Relaxed point defects in AgO15Sc6Ga3Au2 (P-6m2)

Each is one defect in a periodic cell, named by the atoms that it adds and removes. Nearby atoms may have rearranged, and its site needn't be the most stable one. Unless it was free, the lattice is the bulk crystal's, which may come from another functional.

Sc in place of one O atom (Ag9Au18Ga27O134Sc55, charge -3, atomic moments summing to 1.4 μB), relaxed in r2SCAN:
243
Lattice="9.7847 0 0 4.8924 8.4738 0 0 0 36.0275" pbc="T T T"
Ag 2.988 1.815 0.031
Ag 8.016 3.74 0.012
Ag 11.216 4.495 0.024
Ag 5.617 7.889 0.018
Ag 10.066 2.041 0.742
Sc 7.716 0.678 0.864
O 3.269 1.972 2.22
O 11.507 4.655 2.221
O 6.738 1.689 2.342
O 5.094 4.812 2.254
O 8.202 4.835 2.311
O 6.668 7.491 2.311
O 9.983 7.635 2.266
O 12.994 7.796 2.341
Sc 5.035 2.851 2.9
Sc 3.367 5.741 2.904
Sc 3.378 0.034 3.057
Sc 8.22 2.962 3.149
Sc 9.884 5.715 3.057
Sc 5.055 8.444 3.148
Sc 6.648 5.709 3.333
Sc 1.884 2.959 3.447
Sc 6.592 0.027 3.616
O 1.704 0.946 4.203
O 6.608 3.658 4.224
O 9.835 3.809 4.205
O 3.525 3.906 4.201
O 4.853 6.699 4.225
O 4.86 1.105 4.252
O 8.466 1.109 4.278
O 11.552 6.464 4.254
O 8.41 6.727 4.269
O 6.641 0.056 5.891
O 1.789 2.901 5.902
O 6.635 5.699 5.891
Ga 1.744 1.013 6.121
Ga 4.99 1.011 6.137
Ga 8.299 1.008 6.145
Ga 3.414 3.84 6.113
Ga 6.635 3.823 6.122
Ga 9.917 3.809 6.122
Ga 5.013 6.638 6.124
Ga 8.27 6.642 6.137
Ga 11.539 6.622 6.138
O 0.141 0.041 6.39
O 3.358 0.064 6.38
O 5.014 2.889 6.409
O 8.273 2.904 6.394
O 3.392 5.703 6.411
O 9.904 5.681 6.381
O 5.117 0.926 8.085
O 8.159 0.93 8.081
O 1.741 1.134 8.091
O 10.019 3.747 8.091
O 3.268 3.757 8.096
O 6.637 3.953 8.094
O 5.124 6.579 8.096
O 8.159 6.58 8.085
O 11.526 6.774 8.085
Sc 0.118 0.05 8.913
Sc 3.37 0.055 8.903
Sc 5.005 2.88 8.908
Sc 8.268 2.882 8.902
Sc 3.378 5.699 8.902
Sc 9.899 5.696 8.909
Sc 6.633 0.051 9.291
Sc 1.747 2.878 9.294
Sc 6.634 5.7 9.292
O 9.815 1.887 10.047
O 6.639 2.023 10.044
O 4.926 4.713 10.05
O 8.35 4.717 10.05
O 11.529 4.857 10.049
O 9.816 7.536 10.043
O 13.235 7.545 10.049
O 6.641 7.678 10.048
O 3.458 1.888 10.051
Au 3.331 1.877 12.075
Au 6.624 1.94 12.071
Au 9.807 1.926 12.071
Au 8.222 4.701 12.075
Au 4.919 4.752 12.074
Au 11.518 4.771 12.074
Au 13.109 7.532 12.074
Au 6.625 7.592 12.074
Au 9.807 7.575 12.069
O 3.2 1.849 14.113
O 6.617 1.852 14.111
O 9.801 1.981 14.113
O 8.092 4.674 14.113
O 11.51 4.676 14.113
O 4.91 4.806 14.115
O 6.617 7.5 14.114
O 12.985 7.498 14.112
O 9.801 7.63 14.111
Sc 0.014 0.009 14.851
Sc 4.906 2.834 14.851
Sc 9.798 5.658 14.85
Sc 3.276 0.009 15.214
Sc 6.536 0.009 15.202
Sc 1.644 2.834 15.204
Sc 8.168 2.833 15.214
Sc 3.275 5.658 15.214
Sc 6.537 5.658 15.208
O 1.538 0.891 16.075
O 8.274 0.888 16.076
O 4.907 1.075 16.075
O 3.382 3.713 16.076
O 6.43 3.714 16.076
O 9.8 3.9 16.075
O 8.276 6.538 16.076
O 11.322 6.54 16.075
O 4.906 6.725 16.076
O 3.27 0.008 17.823
O 6.531 0.008 17.826
O 1.639 2.833 17.825
O 8.162 2.833 17.822
O 3.269 5.657 17.823
O 6.531 5.657 17.822
Ga 4.9 0.948 18.011
Ga 8.159 0.949 18.012
Ga 1.638 0.95 18.012
Ga 3.267 3.773 18.012
Ga 6.53 3.774 18.013
Ga 9.792 3.772 18.011
Ga 4.9 6.597 18.011
Ga 8.16 6.598 18.013
Ga 11.422 6.599 18.012
O 0.008 0.008 18.288
O 4.9 2.832 18.289
O 9.792 5.656 18.288
O 4.895 0.823 19.935
O 1.74 1.009 19.936
O 8.05 1.008 19.935
O 9.788 3.648 19.935
O 3.157 3.832 19.935
O 6.632 3.834 19.936
O 4.896 6.473 19.934
O 8.05 6.656 19.935
O 11.524 6.658 19.936
Sc 0.002 0.004 20.718
Sc 4.894 2.829 20.718
Sc 9.786 5.653 20.719
Sc 3.263 0.004 21.079
Sc 6.524 0.004 21.085
Sc 1.632 2.828 21.086
Sc 8.156 2.829 21.079
Sc 3.263 5.653 21.077
Sc 6.525 5.653 21.086
O 9.785 1.799 21.906
O 3.342 1.933 21.904
O 6.448 1.931 21.902
O 4.892 4.624 21.903
O 8.235 4.757 21.905
O 11.341 4.755 21.902
O 9.785 7.449 21.905
O 6.448 7.58 21.904
O 13.128 7.582 21.903
Au 9.691 1.809 23.956
Au 3.303 1.867 23.955
Au 6.459 1.925 23.952
Au 4.801 4.637 23.952
Au 8.191 4.689 23.955
Au 11.351 4.751 23.953
Au 9.697 7.46 23.955
Au 13.083 7.52 23.953
Au 6.458 7.577 23.954
O 3.251 1.805 25.971
O 9.616 1.802 25.973
O 6.44 1.928 25.969
O 4.727 4.629 25.968
O 8.14 4.628 25.971
O 11.331 4.757 25.97
O 9.623 7.455 25.971
O 13.032 7.459 25.969
O 6.436 7.581 25.972
Sc 11.324 8.435 26.75
Sc 11.323 2.784 26.76
Sc 6.433 5.612 26.764
Sc 4.802 2.787 27.133
Sc 8.064 2.789 27.137
Sc 9.691 5.608 27.142
Sc 12.957 5.611 27.127
Sc 8.061 8.433 27.137
Sc 14.588 8.435 27.145
O 4.913 0.844 27.936
O 7.952 0.842 27.939
O 1.543 1.026 27.927
O 3.07 3.671 27.93
O 9.802 3.668 27.928
O 6.429 3.844 27.922
O 4.898 6.493 27.924
O 7.965 6.496 27.921
O 11.328 6.679 27.934
O 4.8 2.794 29.645
O 8.06 2.801 29.627
O 9.68 5.607 29.622
O 12.958 5.61 29.649
O 8.053 8.428 29.624
O 14.593 8.434 29.625
Ga 1.538 0.903 29.928
Ga 4.789 0.904 29.905
Ga 8.061 0.91 29.902
Ga 3.157 3.723 29.913
Ga 6.432 3.746 29.915
Ga 9.693 3.728 29.928
Ga 11.315 6.547 29.902
Ga 4.808 6.553 29.918
Ga 8.057 6.552 29.928
O 6.437 5.621 30.018
O 11.316 2.781 30.055
O 11.315 8.433 30.12
O 1.546 0.797 31.817
O 4.637 0.953 31.783
O 8.183 0.971 31.767
O 6.426 3.654 31.798
O 3.235 3.764 31.803
O 9.607 3.785 31.816
O 11.285 6.388 31.781
O 4.733 6.587 31.801
O 8.145 6.599 31.82
Sc 11.319 8.432 32.643
Sc 11.279 2.759 32.796
Sc 6.437 5.614 32.818
Sc 4.794 2.782 32.901
Sc 12.947 5.608 32.898
Sc 8.068 2.775 32.979
Sc 9.669 5.603 32.999
Sc 8.044 8.416 33.001
Sc 14.579 8.445 32.983
O 6.418 1.738 33.681
O 12.854 7.534 33.687
O 9.735 1.868 33.811
O 4.833 4.688 33.812
O 9.739 7.518 33.841
O 3.108 1.865 33.886
O 11.312 4.603 33.88
O 8.014 4.695 33.859
O 6.431 7.436 33.858
Ag 5.666 2.22 35.801
Ag 12.911 6.611 35.796
Ag 5.228 4.897 36.02
Ag 10.19 7.771 35.995

Sc in place of one O atom (Ag9Au18Ga27O134Sc55, charge +2, atomic moments summing to 0.7 μB), loosely relaxed in r2SCAN:
243
Lattice="9.7847 0 0 4.8924 8.4738 0 0 0 36.0275" pbc="T T T"
Ag 3.311 1.854 -0.001
Ag 6.523 1.941 0.001
Ag 9.727 1.852 0.003
Ag 4.834 4.677 0.001
Ag 8.208 4.678 0.002
Ag 11.414 4.768 0.002
Ag 9.724 7.498 0.002
Ag 13.097 7.505 0.001
Ag 6.522 7.589 0.004
O 9.77 1.813 2.067
O 3.31 1.909 2.065
O 6.459 1.912 2.065
O 4.878 4.639 2.065
O 8.203 4.734 2.067
O 11.35 4.738 2.066
O 9.771 7.461 2.067
O 6.457 7.561 2.067
O 13.095 7.558 2.065
Sc 11.404 2.819 2.947
Sc 6.513 5.642 2.948
Sc 11.404 8.467 2.944
Sc 8.142 2.82 2.963
Sc 13.035 5.643 2.957
Sc 8.143 8.468 2.96
Sc 4.882 2.819 3.23
Sc 9.773 5.643 3.236
Sc 14.666 8.468 3.23
O 4.888 0.828 4.065
O 1.715 0.994 4.064
O 8.048 0.986 4.064
O 9.78 3.652 4.065
O 3.157 3.815 4.065
O 6.605 3.818 4.062
O 4.883 6.478 4.064
O 8.049 6.639 4.065
O 11.501 6.645 4.067
O 4.887 2.822 5.734
O 9.775 5.644 5.729
O 14.671 8.471 5.739
Ga 1.623 0.938 5.981
Ga 4.885 0.943 5.982
Ga 8.149 0.94 5.979
Ga 3.258 3.758 5.982
Ga 6.513 3.761 5.986
Ga 9.778 3.767 5.988
Ga 4.889 6.588 5.979
Ga 8.15 6.584 5.987
Ga 11.401 6.584 5.982
O 8.146 2.825 6.18
O 11.408 2.823 6.196
O 6.518 5.643 6.188
O 13.04 5.644 6.201
O 8.148 8.47 6.189
O 11.407 8.472 6.208
O 1.522 0.879 7.933
O 8.252 0.889 7.928
O 4.873 1.07 7.935
O 3.362 3.688 7.936
O 6.408 3.698 7.94
O 9.772 3.883 7.941
O 8.251 6.523 7.939
O 11.284 6.514 7.926
O 4.892 6.703 7.928
Sc 6.501 0.001 8.727
Sc 3.251 5.63 8.733
Sc 8.135 2.822 8.776
Sc 11.411 2.822 8.765
Sc 6.511 5.633 8.769
Sc 8.15 8.472 8.762
Sc 9.769 5.64 9.138
Sc 14.668 8.469 9.096
Sc 4.881 2.818 9.157
O 12.945 7.477 9.82
O 3.177 1.835 9.932
O 6.591 1.826 9.911
O 9.78 1.967 9.89
O 8.065 4.659 9.931
O 11.481 4.66 9.917
O 4.878 4.796 9.913
O 6.595 7.485 9.881
O 9.777 7.613 9.915
Au 12.705 7.343 11.786
Au 6.538 1.869 11.94
Au 9.838 2.062 11.894
Au 11.429 4.64 11.946
Au 4.879 4.729 11.943
Au 6.73 7.484 11.879
Au 9.732 7.576 11.944
Au 3.202 1.849 11.967
Au 8.076 4.661 11.962
Sc 14.485 8.319 13.62
O 12.708 7.337 13.8
O 9.844 1.884 13.934
O 6.608 7.565 13.917
O 3.193 1.836 14.04
O 6.482 1.879 13.986
O 4.857 4.677 13.99
O 8.108 4.674 14.02
O 11.387 4.655 14.012
O 9.713 7.532 14.01
Sc 4.866 2.811 14.908
Sc 9.751 5.629 14.946
Sc 11.407 2.833 15.031
Sc 6.49 5.615 15.03
Sc 12.99 5.605 15.049
Sc 11.344 8.452 15.021
Sc 8.103 2.808 15.052
Sc 8.163 8.461 15.067
O 8.226 0.82 15.634
O 4.832 6.766 15.571
O 4.889 0.965 16.046
O 3.268 3.743 16.048
O 6.461 3.739 16.018
O 9.78 3.766 16.055
O 8.15 6.569 16.057
O 11.351 6.562 16.059
O 1.665 0.974 16.24
Sc 9.768 0.009 16.427
O 6.665 0.071 17.917
O 8.123 2.781 17.884
O 3.398 5.745 17.878
O 6.462 5.652 17.896
O 3.35 0.008 18.046
Ga 4.991 0.939 18.026
Ga 6.533 3.776 18.039
Ga 9.769 3.754 18.032
Ga 3.31 3.859 18.023
Ga 8.134 6.582 18.036
Ga 11.491 6.636 18.038
O 1.686 2.9 18.097
Ga 1.807 1.041 18.246
O 4.902 2.832 18.184
O 9.813 5.666 18.212
Ga 8.287 0.962 18.425
Ga 4.968 6.711 18.424
O 4.969 0.883 20.001
O 9.735 3.684 19.99
O 6.62 3.822 20.017
O 3.262 3.886 19.999
O 8.061 6.608 19.991
O 11.535 6.655 19.994
O 1.578 0.901 20.073
O 8.207 0.95 20.247
O 4.915 6.639 20.245
Sc 9.8 5.661 20.791
Sc 4.92 2.844 20.864
Sc 11.435 2.875 21.046
Sc 8.204 8.471 21.091
Sc 6.513 0.004 21.198
Sc 8.17 2.874 21.232
Sc 3.258 5.641 21.218
Sc 6.571 5.643 21.212
Sc 0.03 0.02 21.377
O 3.303 1.918 21.953
O 6.468 1.936 22.036
O 4.918 4.64 22.038
O 11.345 4.733 21.99
O 8.26 4.776 22.038
O 9.781 7.46 21.997
O 9.863 1.96 22.109
O 13.032 7.53 22.145
O 6.616 7.557 22.12
Au 3.293 1.943 24.033
Au 6.454 1.881 24.084
Au 9.867 1.898 24.144
Au 4.949 4.667 24.084
Au 11.35 4.694 24.059
Au 8.205 4.779 24.089
Au 9.824 7.495 24.066
Au 6.524 7.521 24.155
Au 13.047 7.58 24.172
O 6.462 1.835 26.111
O 3.267 1.962 26.074
O 4.972 4.681 26.111
O 11.357 4.667 26.092
O 8.151 4.787 26.114
O 9.865 7.505 26.099
O 9.861 1.833 26.155
O 6.443 7.493 26.165
O 13.059 7.626 26.178
Sc 3.268 0.006 26.895
Sc 8.153 2.824 26.906
Sc 3.266 5.647 26.906
Sc 1.639 2.828 27.23
Sc 4.894 2.825 27.201
Sc 9.789 5.651 27.209
Sc 0.005 0.002 27.301
Sc 6.522 0.002 27.263
Sc 6.528 5.647 27.263
O 1.756 0.9 28.101
O 4.789 0.901 28.09
O 8.148 1.073 28.11
O 6.617 3.699 28.092
O 9.697 3.724 28.09
O 3.273 3.873 28.086
O 4.793 6.518 28.111
O 11.506 6.522 28.094
O 8.177 6.706 28.092
O 0.007 0.003 29.838
O 6.534 5.649 29.85
O 11.415 8.473 29.846
O 1.635 2.832 29.868
O 4.895 2.828 29.893
O 9.788 5.65 29.897
Ga 1.641 0.947 30.043
Ga 4.891 0.943 30.038
Ga 8.153 0.948 30.046
Ga 3.265 3.772 30.036
Ga 6.53 3.764 30.039
Ga 9.786 3.768 30.038
Ga 4.896 6.587 30.048
Ga 8.16 6.597 30.039
Ga 11.42 6.588 30.04
O 3.267 0.002 30.302
O 8.159 2.83 30.302
O 3.264 5.649 30.3
O 8.155 0.836 31.97
O 1.542 0.994 31.971
O 4.99 0.987 31.973
O 3.258 3.667 31.974
O 6.442 3.826 31.973
O 9.878 3.812 31.976
O 8.147 6.492 31.974
O 4.989 6.644 31.971
O 11.336 6.651 31.974
Sc 3.264 -0.001 32.793
Sc 8.156 2.826 32.794
Sc 3.262 5.648 32.794
Sc 0.003 0 33.066
Sc 6.523 -0.001 33.079
Sc 1.632 2.826 33.074
Sc 4.894 2.825 33.052
Sc 6.527 5.649 33.079
Sc 9.786 5.649 33.05
O 3.267 1.822 33.97
O 6.58 1.919 33.972
O 9.731 1.911 33.974
O 8.161 4.648 33.973
O 4.84 4.736 33.972
O 11.471 4.744 33.973
O 13.053 7.472 33.974
O 6.579 7.568 33.976
O 9.731 7.559 33.973

Sc in place of one Ag atom (Ag8Au18Ga27O135Sc55, charge +2), relaxed in r2SCAN:
243
Lattice="9.7847 0 0 4.8924 8.4738 0 0 0 36.0275" pbc="T T T"
Ag 3.174 1.83 -0.001
Ag 6.6 1.821 -0.001
Sc 9.904 2.639 0
Ag 7.975 4.739 -0.001
Ag 4.906 4.823 -0.001
Ag 11.658 4.808 -0.002
Ag 6.626 7.474 -0.001
Ag 12.94 7.485 -0.002
Ag 9.792 7.635 -0.002
O 9.784 1.92 1.794
O 3.191 1.858 2.046
O 6.577 1.853 2.049
O 11.453 4.643 2.028
O 8.11 4.652 2.028
O 6.577 7.489 2.049
O 4.892 4.768 2.057
O 12.984 7.489 2.051
O 9.784 7.587 2.058
Sc 4.89 2.82 2.897
Sc 9.781 5.653 2.921
Sc 4.887 8.451 2.875
Sc 1.665 2.825 3.237
Sc 8.113 2.822 3.201
Sc 3.267 5.652 3.176
Sc 6.509 5.651 3.183
Sc 8.151 8.462 3.172
Sc 11.41 8.465 3.18
O 1.52 0.899 4.022
O 8.263 0.906 4.019
O 4.885 1.04 4.044
O 6.442 3.714 4.048
O 9.779 3.825 4.019
O 8.232 6.528 4.046
O 11.334 6.523 4.047
O 4.889 6.696 4.042
O 3.346 3.719 4.051
O 1.634 2.825 5.798
O 8.149 2.825 5.814
O 3.266 5.647 5.825
O 6.516 5.647 5.816
O 8.144 8.471 5.801
O 11.423 8.472 5.791
Ga 1.63 0.942 6.022
Ga 4.891 0.934 6.018
Ga 8.152 0.944 6.019
Ga 3.261 3.77 6.043
Ga 6.524 3.769 6.04
Ga 9.783 3.754 6.024
Ga 4.891 6.587 6.034
Ga 8.147 6.588 6.026
Ga 11.42 6.588 6.026
O 9.783 0 6.213
O 4.893 2.824 6.221
O 9.784 5.639 6.202
O 4.89 0.831 7.941
O 1.717 0.993 7.947
O 8.061 0.988 7.946
O 9.784 3.656 7.948
O 8.064 6.635 7.948
O 11.498 6.638 7.948
O 3.167 3.81 7.957
O 6.61 3.815 7.958
O 4.89 6.488 7.956
Sc 4.888 2.817 8.794
Sc 9.78 5.641 8.793
Sc 14.672 8.471 8.79
Sc 1.627 2.817 9.108
Sc 8.15 2.818 9.099
Sc 6.519 5.644 9.108
Sc 13.042 5.645 9.102
Sc 8.15 8.468 9.094
Sc 11.411 8.467 9.098
O 9.78 1.803 9.955
O 3.327 1.912 9.955
O 6.455 1.912 9.953
O 4.887 4.628 9.956
O 8.218 4.74 9.956
O 11.347 4.741 9.955
O 9.78 7.454 9.951
O 6.458 7.567 9.953
O 13.107 7.567 9.955
Au 3.285 1.864 12.012
Au 6.531 1.9 12.007
Au 9.765 1.868 12.01
Au 4.871 4.692 12.01
Au 8.174 4.689 12.012
Au 11.428 4.725 12.009
Au 6.534 7.548 12.008
Au 9.764 7.52 12.007
Au 13.065 7.516 12.012
O 3.232 1.82 14.049
O 6.588 1.885 14.046
O 9.746 1.931 14.048
O 8.124 4.643 14.049
O 11.481 4.709 14.047
O 4.853 4.756 14.048
O 6.588 7.533 14.047
O 13.016 7.469 14.049
O 9.745 7.581 14.046
Sc 4.89 2.818 14.91
Sc 9.782 5.643 14.909
Sc 4.89 8.467 14.91
Sc 1.628 2.819 15.026
Sc 6.52 5.643 15.025
Sc 11.412 8.468 15.024
Sc 8.151 2.819 15.232
Sc 3.259 5.643 15.231
Sc 8.152 8.468 15.231
O 1.539 0.944 16.055
O 8.193 0.855 16.055
O 4.944 1.013 16.055
O 3.301 3.68 16.055
O 6.431 3.768 16.056
O 9.836 3.838 16.055
O 8.194 6.505 16.055
O 11.323 6.594 16.055
O 4.943 6.662 16.055
O 8.155 2.823 17.798
O 3.262 5.648 17.798
O 8.155 8.472 17.798
Ga 1.632 0.944 18.016
Ga 4.896 0.938 18.016
Ga 8.152 0.938 18.015
O 1.632 2.823 18.023
Ga 3.26 3.763 18.015
Ga 6.525 3.768 18.016
Ga 9.788 3.763 18.016
O 6.524 5.648 18.023
Ga 4.896 6.587 18.016
Ga 8.152 6.588 18.015
Ga 11.416 6.593 18.016
O 11.416 8.472 18.024
O 4.894 2.823 18.228
O 9.786 5.648 18.228
O 4.894 8.472 18.226
O 1.723 0.94 19.976
O 4.847 0.858 19.976
O 8.107 1.017 19.976
O 9.739 3.683 19.975
O 3.214 3.842 19.975
O 6.615 3.764 19.976
O 4.847 6.508 19.975
O 11.507 6.589 19.976
O 8.107 6.667 19.975
Sc 4.89 2.82 20.8
Sc 9.782 5.644 20.8
Sc 4.891 8.469 20.8
Sc 1.629 2.819 20.996
Sc 6.522 5.645 20.996
Sc 11.414 8.468 20.996
Sc 8.152 2.819 21.13
Sc 3.259 5.644 21.13
Sc 8.152 8.468 21.131
O 9.815 1.824 21.981
O 3.298 1.935 21.981
O 6.457 1.881 21.981
O 4.922 4.65 21.981
O 11.349 4.704 21.98
O 8.19 4.76 21.981
O 6.457 7.53 21.982
O 9.815 7.473 21.982
O 13.083 7.584 21.981
Au 9.798 1.821 24.019
Au 3.318 1.926 24.019
Au 6.458 1.897 24.02
Au 4.905 4.648 24.019
Au 11.351 4.719 24.018
Au 8.206 4.758 24.019
Au 6.463 7.546 24.02
Au 9.802 7.478 24.022
Au 13.105 7.574 24.019
O 9.783 1.807 26.073
O 3.332 1.917 26.074
O 6.456 1.916 26.075
O 4.89 4.633 26.073
O 8.222 4.746 26.074
O 11.349 4.744 26.073
O 9.784 7.458 26.077
O 6.461 7.571 26.075
O 13.112 7.571 26.074
Sc 1.63 2.821 26.919
Sc 8.153 2.821 26.92
Sc 6.522 5.649 26.92
Sc 13.045 5.649 26.918
Sc 8.154 8.472 26.927
Sc 11.415 8.471 26.929
Sc 9.783 0 27.243
Sc 4.892 2.821 27.239
Sc 9.784 5.645 27.242
O 4.894 0.833 28.087
O 1.722 0.997 28.08
O 8.063 0.993 28.081
O 9.787 3.658 28.079
O 3.17 3.816 28.07
O 6.615 3.819 28.069
O 4.893 6.489 28.072
O 8.067 6.641 28.08
O 11.503 6.642 28.081
O 0.001 0.002 29.809
O 4.895 2.826 29.803
O 9.786 5.642 29.82
Ga 1.633 0.945 30.004
Ga 4.893 0.936 30.008
Ga 8.153 0.946 30.007
Ga 3.263 3.773 29.983
Ga 6.526 3.772 29.986
Ga 9.784 3.756 30.002
Ga 4.893 6.589 29.992
Ga 8.148 6.591 30
Ga 11.423 6.591 30.001
O 3.254 0 30.228
O 6.532 0.001 30.236
O 1.636 2.827 30.228
O 8.151 2.827 30.215
O 3.268 5.65 30.205
O 6.518 5.649 30.211
O 1.521 0.902 32.003
O 8.265 0.908 32.006
O 4.888 1.043 31.982
O 3.348 3.72 31.975
O 6.443 3.716 31.977
O 9.782 3.828 32.007
O 8.235 6.53 31.98
O 11.335 6.526 31.98
O 4.892 6.699 31.983
Sc 1.668 2.826 32.79
Sc 8.115 2.825 32.823
Sc 3.27 5.654 32.848
Sc 6.511 5.653 32.843
Sc 11.412 8.468 32.846
Sc 8.152 8.466 32.852
Sc 4.892 2.823 33.129
Sc 9.782 5.654 33.105
Sc 4.89 8.453 33.151
O 3.194 1.86 33.981
O 6.58 1.856 33.978
O 11.455 4.646 33.997
O 8.111 4.654 33.999
O 4.895 4.771 33.97
O 6.58 7.491 33.977
O 12.986 7.49 33.973
O 9.786 7.589 33.966
O 9.787 1.921 34.233
